Relaxed structures from a DFT study of SiHI adsorbed on Mo(321)

They can include metastable forms and reference structures, such as a clean host or a free molecule. Learned potentials proposed many of the starting structures, and made any amorphous part.

A slab (HIMo66Si), relaxed in rev-vdW-DF2 with the first 30 atoms held:
69
Lattice="9.9571 0 0 -1.9914 11.1768 0 0 0 25" pbc="T T F"
Mo 0 0 6
Mo 7.966 1.863 6
Mo 5.974 3.726 6
Mo 3.983 5.588 6
Mo 1.991 7.451 6
Mo 0 9.314 6
Mo 2.987 0.532 6.841
Mo 0.996 2.395 6.841
Mo 8.961 4.258 6.841
Mo 6.97 6.121 6.841
Mo 4.978 7.983 6.841
Mo 2.987 9.846 6.841
Mo 5.974 1.065 7.683
Mo 3.983 2.927 7.683
Mo 1.991 4.79 7.683
Mo 0 6.653 7.683
Mo 7.966 8.516 7.683
Mo 5.974 10.379 7.683
Mo 8.961 1.597 8.525
Mo 6.97 3.46 8.525
Mo 4.978 5.322 8.525
Mo 2.987 7.185 8.525
Mo 0.996 9.048 8.525
Mo -0.996 10.911 8.525
Mo 3.983 0.266 9.366
Mo 1.991 2.129 9.366
Mo 0 3.992 9.366
Mo 7.966 5.854 9.366
Mo 5.974 7.717 9.366
Mo 3.983 9.58 9.366
Mo 6.985 0.796 10.213
Mo 5.002 2.65 10.226
Mo 3.011 4.52 10.224
Mo 1.022 6.376 10.216
Mo -0.979 8.244 10.214
Mo 6.98 10.101 10.209
Mo 0.023 10.627 11.024
Mo 0.039 1.305 11.059
Mo 8.005 3.174 11.068
Mo 6.012 5.029 11.072
Mo 4.01 6.903 11.087
Mo 2.03 8.755 11.076
Mo 3.013 1.848 11.906
Mo 1.038 3.706 11.91
Mo -0.952 5.57 11.903
Mo 7.002 7.425 11.905
Mo 5.015 9.288 11.899
Mo 3.022 11.158 11.905
Mo 8.047 0.528 12.732
Mo 0.014 7.965 12.749
Mo 7.987 9.829 12.749
Mo 6.011 2.392 12.816
Mo 4.01 4.22 12.786
Mo 2.006 6.116 12.789
Mo 0.98 1.096 13.484
Mo 8.96 2.964 13.477
Mo 6.947 4.809 13.483
Mo 4.944 6.684 13.484
Mo 0.918 10.397 13.463
Mo 2.956 8.537 13.592
Mo 1.996 3.408 14.245
Mo -0.019 5.296 14.227
Mo 7.944 7.148 14.205
Mo 5.944 9.048 14.235
Mo 4.06 10.901 14.218
Mo 3.901 1.533 14.31
H 5.813 1.68 14.667
Si 2.143 10.183 15.603
I 1.42 9.572 17.9

A slab (HIMo66Si), relaxed in rev-vdW-DF2 with the first 30 atoms held:
69
Lattice="9.9571 0 0 -1.9914 11.1768 0 0 0 25" pbc="T T F"
Mo 0 0 6
Mo 7.966 1.863 6
Mo 5.974 3.726 6
Mo 3.983 5.588 6
Mo 1.991 7.451 6
Mo 0 9.314 6
Mo 2.987 0.532 6.841
Mo 0.996 2.395 6.841
Mo 8.961 4.258 6.841
Mo 6.97 6.121 6.841
Mo 4.978 7.983 6.841
Mo 2.987 9.846 6.841
Mo 5.974 1.065 7.683
Mo 3.983 2.927 7.683
Mo 1.991 4.79 7.683
Mo 0 6.653 7.683
Mo 7.966 8.516 7.683
Mo 5.974 10.379 7.683
Mo 8.961 1.597 8.525
Mo 6.97 3.46 8.525
Mo 4.978 5.322 8.525
Mo 2.987 7.185 8.525
Mo 0.996 9.048 8.525
Mo -0.996 10.911 8.525
Mo 3.983 0.266 9.366
Mo 1.991 2.129 9.366
Mo 0 3.992 9.366
Mo 7.966 5.854 9.366
Mo 5.974 7.717 9.366
Mo 3.983 9.58 9.366
Mo 6.99 0.794 10.217
Mo 5.001 2.659 10.22
Mo 3.01 4.516 10.216
Mo 1.018 6.381 10.218
Mo -0.98 8.239 10.216
Mo 6.991 10.107 10.211
Mo 2.015 8.761 11.031
Mo 0.036 1.306 11.072
Mo 8.002 3.169 11.071
Mo 6.008 5.042 11.079
Mo 4.029 6.892 11.083
Mo 0.042 10.619 11.069
Mo 3.029 1.845 11.907
Mo 1.033 3.703 11.904
Mo -0.961 5.563 11.906
Mo 7.009 7.439 11.913
Mo 5.01 9.308 11.871
Mo 3.014 11.164 11.905
Mo 7.983 0.5 12.774
Mo 6.002 2.366 12.778
Mo 4.004 4.246 12.783
Mo 2.01 6.102 12.756
Mo 0.029 7.964 12.765
Mo 8.028 9.843 12.758
Mo 0.965 1.096 13.489
Mo 8.923 2.942 13.483
Mo 6.935 4.822 13.485
Mo 4.941 6.668 13.534
Mo 2.963 8.529 13.481
Mo 0.994 10.41 13.48
Mo 3.969 1.572 14.241
Mo 1.964 3.425 14.225
Mo -0.021 5.285 14.216
Mo 7.967 7.174 14.238
Mo 6.042 9.042 14.253
Mo 3.928 10.896 14.276
Si 4.095 8.495 15.691
H 5.758 8.414 15.996
I 3.444 7.826 17.991

A slab (HIMo66Si), relaxed in rev-vdW-DF2 with the first 30 atoms held:
69
Lattice="9.9571 0 0 -1.9914 11.1768 0 0 0 25" pbc="T T F"
Mo 0 0 6
Mo 7.966 1.863 6
Mo 5.974 3.726 6
Mo 3.983 5.588 6
Mo 1.991 7.451 6
Mo 0 9.314 6
Mo 2.987 0.532 6.841
Mo 0.996 2.395 6.841
Mo 8.961 4.258 6.841
Mo 6.97 6.121 6.841
Mo 4.978 7.983 6.841
Mo 2.987 9.846 6.841
Mo 5.974 1.065 7.683
Mo 3.983 2.927 7.683
Mo 1.991 4.79 7.683
Mo 0 6.653 7.683
Mo 7.966 8.516 7.683
Mo 5.974 10.379 7.683
Mo 8.961 1.597 8.525
Mo 6.97 3.46 8.525
Mo 4.978 5.322 8.525
Mo 2.987 7.185 8.525
Mo 0.996 9.048 8.525
Mo -0.996 10.911 8.525
Mo 3.983 0.266 9.366
Mo 1.991 2.129 9.366
Mo 0 3.992 9.366
Mo 7.966 5.854 9.366
Mo 5.974 7.717 9.366
Mo 3.983 9.58 9.366
Mo 6.987 0.784 10.218
Mo 5 2.654 10.214
Mo 3.008 4.514 10.218
Mo 1.016 6.384 10.218
Mo -0.972 8.243 10.216
Mo 6.986 10.107 10.219
Mo 0.025 1.31 11.029
Mo 8.009 3.17 11.071
Mo 6.011 5.037 11.067
Mo 4.019 6.895 11.066
Mo 2.019 8.769 11.084
Mo 0.037 10.617 11.076
Mo 3.028 1.844 11.887
Mo 1.025 3.705 11.91
Mo -0.95 5.575 11.902
Mo 7.011 7.421 11.9
Mo 5.014 9.28 11.91
Mo 3.028 11.15 11.901
Mo 6.041 2.407 12.74
Mo 7.984 9.8 12.747
Mo 7.97 0.507 12.784
Mo 3.998 4.239 12.783
Mo 2.023 6.086 12.776
Mo 0.026 7.973 12.789
Mo 0.938 1.057 13.493
Mo 8.961 2.994 13.497
Mo 6.944 4.823 13.489
Mo 4.943 6.669 13.488
Mo 2.954 8.539 13.486
Mo 0.954 10.403 13.589
Mo 4.034 1.593 14.207
Mo 0 5.296 14.24
Mo 7.939 7.144 14.23
Mo 5.954 8.978 14.217
Mo 3.95 10.892 14.227
H 9.097 1.212 14.292
Mo 1.962 3.413 14.283
Si 2.173 0.889 15.637
I 1.34 0.343 17.913
